Relaxed crystal structures

Sr2YFe2AlO7 (Ima2), relaxed in r2SCAN+U:
{"group": "Ima2", "cell": {"a": 21.856, "b": 5.763, "c": 5.529}, "sites": [["Sr", "8c", 0.1558, 0.0207, 0], ["Y", "4a", 0, 0, 0.0243], ["Fe", "8c", 0.0812, 0.5049, 1.0072], ["Al", "4b", 0.25, 0.5719, 0.0086], ["O", "4b", 0.25, 0.6802, 0.3119], ["O", "8c", 0.063, 0.2017, 0.7775], ["O", "8c", 0.0724, 0.7037, 0.7208], ["O", "8c", 0.1806, 0.0693, 0.4604]]}

La2FeGaO6 (P21/c), relaxed in r2SCAN+U:
{"group": "P2_1/c", "cell": {"a": 5.545, "b": 5.55, "c": 9.595, "beta": 125.24}, "sites": [["La", "4e", 0.2567, 0.0281, 0.7502], ["Fe", "2a", 0, 0, 0], ["Ga", "2d", 0.5, 0, 0.5], ["O", "4e", 0.178, 0.0131, 0.2522], ["O", "4e", 0.262, 0.7172, 0.0397], ["O", "4e", 0.3224, 0.2211, 0.0398]]}

FeGeO3 (C2/c), relaxed in r2SCAN+U:
{"group": "C2/c", "cell": {"a": 9.823, "b": 9.163, "c": 5.211, "beta": 101.79}, "sites": [["Fe", "4e", 0, 0.0914, 0.25], ["Fe", "4e", 0, 0.7294, 0.25], ["Ge", "8f", 0.1994, 0.4078, 0.2834], ["O", "8f", 0.1159, 0.2596, 0.1186], ["O", "8f", 0.1195, 0.09, 0.6415], ["O", "8f", 0.1413, 0.4346, 0.5851]]}

CuFeO3 (R-3), relaxed in r2SCAN+U:
{"group": "R-3", "cell": {"a": 4.985, "c": 13.601}, "sites": [["Cu", "6c", 0, 0, 0.1534], ["Fe", "6c", 0, 0, 0.3563], ["O", "18f", 0.0026, 0.3066, 0.7504]]}

CuFeO3 (P2/m), relaxed in r2SCAN+U:
{"group": "P2/m", "cell": {"a": 2.96, "b": 2.79, "c": 6.171, "beta": 97.49}, "sites": [["Cu", "1a", 0, 0, 0], ["Fe", "1f", 0, 0.5, 0.5], ["O", "1g", 0.5, 0, 0.5], ["O", "2n", 0.1128, 0.5, 0.8221]]}
